Relaxed surfaces of CsPrSe2 (R-3m)

Miller indices refer to the conventional cell with roughly a = 4.5 Å, c = 25.1 Å. A slab's termination, or an adsorbate's site, needn't be the most stable one. Unless it was free, the lattice is the bulk crystal's, which may come from another functional.

A (10-14) slab (5 Cs, 5 Pr and 10 Se atoms), relaxed in r2SCAN+rVV10:
20
Lattice="4.3849 0 0 0 9.7658 0 0 0 29.8566" pbc="T T F"
Cs 2.192 3.777 8.172
Se 0 6.702 8.237
Se 0 0.919 8.659
Pr 2.192 8.598 8.676
Se 2.192 8.697 11.535
Pr 0 1.016 11.646
Cs 0 5.822 11.702
Se 2.192 3.022 11.896
Se 0 0.885 14.654
Pr 2.192 2.914 14.928
Cs 2.192 7.797 14.928
Se 0 4.943 15.202
Se 2.192 2.806 17.961
Cs 0 0.006 18.155
Pr 0 4.812 18.211
Se 2.192 6.897 18.322
Se 0 4.909 21.198
Pr 2.192 6.996 21.181
Se 0 8.892 21.62
Cs 2.192 2.051 21.685

A (0001) slab (4 Cs, 4 Pr and 8 Se atoms), relaxed in r2SCAN+rVV10:
16
Lattice="4.3849 0 0 0 7.5949 0 0 0 33.0813" pbc="T T F"
Cs 0 0.031 8.531
Se 2.192 6.343 10.73
Se 0 2.52 10.762
Pr 0 5.039 12.34
Pr 2.192 1.287 12.389
Se 2.192 3.82 13.978
Se 0 7.57 13.987
Cs 0 2.528 16.541
Cs 2.192 6.333 16.54
Se 2.192 1.291 19.094
Se 0 5.041 19.103
Pr 2.192 3.822 20.742
Pr 0 7.574 20.693
Se 2.192 6.341 22.32
Se 0 2.518 22.351
Cs 2.192 1.235 24.55

A (10-17) slab (12 Cs, 12 Pr and 24 Se atoms), relaxed in r2SCAN+rVV10:
48
Lattice="8.7698 0 0 -2.1925 12.1756 0 0 0 32.0069" pbc="T T F"
Cs 6.577 11.727 8.124
Se -0.021 9.363 9.215
Se 4.406 9.361 9.215
Pr 2.19 7.418 9.748
Se 0.013 5.426 9.828
Se 4.372 5.451 9.842
Pr 6.581 7.38 9.813
Cs 2.237 2.767 10.715
Cs 6.531 2.761 10.698
Se 0 0.127 11.701
Se 4.385 0.12 11.785
Pr 0.014 10.298 12.045
Pr 4.37 10.297 12.042
Se 2.191 8.247 12.483
Se 6.579 8.255 12.531
Cs 0.007 5.516 13.443
Cs 4.378 5.527 13.454
Se 2.195 2.86 14.4
Se 6.575 2.858 14.373
Pr -0.002 0.837 14.676
Pr 4.387 0.823 14.692
Se -0.012 10.977 14.975
Se 4.396 10.975 14.974
Cs 2.19 8.287 15.989
Cs 6.58 8.294 16.018
Se 0.012 5.604 17.032
Se 4.373 5.606 17.033
Pr 2.194 3.569 17.331
Pr 6.576 3.582 17.315
Se -0.002 1.546 17.607
Se 4.387 1.547 17.634
Cs -0.007 11.065 18.564
Cs 4.392 11.054 18.553
Se 2.191 8.326 19.476
Se 6.579 8.334 19.524
Pr -0.014 6.283 19.962
Pr 4.399 6.285 19.965
Se 6.577 4.285 20.222
Se 2.193 4.279 20.306
Cs -0.045 1.639 21.292
Cs 4.431 1.645 21.309
Pr 2.189 9.201 22.194
Se 4.398 11.13 22.165
Se -0.013 11.155 22.179
Pr 6.58 9.163 22.259
Se 0.021 7.218 22.792
Se 4.363 7.22 22.792
Cs 2.193 4.855 23.883

A (10-11) slab (8 Cs, 8 Pr and 16 Se atoms), relaxed in r2SCAN+rVV10:
32
Lattice="8.726 0 0 2.2035 8.4885 0 0 0 31.3982" pbc="T T F"
Cs 2.5 8.43 7.968
Se 3.265 1.382 9.04
Se 4.364 5.701 9.043
Pr 5.216 3.188 10.212
Pr 6.373 7.396 10.254
Se 6.623 0.568 10.98
Se 7.643 4.787 11.065
Cs 1.04 2.052 11.803
Cs 2.104 6.188 11.794
Se 4.235 3.419 12.893
Se 5.336 7.687 12.904
Pr 5.513 0.836 13.814
Pr 6.584 5.084 13.829
Se 7.74 2.523 14.848
Se 8.856 6.76 14.815
Cs 2.204 3.953 15.702
Cs 3.305 8.208 15.696
Se 4.292 1.149 16.55
Se 5.379 5.401 16.583
Pr 6.518 2.836 17.585
Pr 7.65 7.076 17.569
Se 7.796 0.253 18.505
Se 8.898 4.473 18.494
Cs 2.265 1.62 19.595
Cs 3.405 5.973 19.604
Se 6.592 7.374 20.333
Se 5.408 3.104 20.418
Pr 7.862 4.764 21.144
Pr 6.815 0.484 21.186
Se 8.766 2.29 22.358
Se 9.87 6.459 22.356
Cs 3.009 3.731 23.43
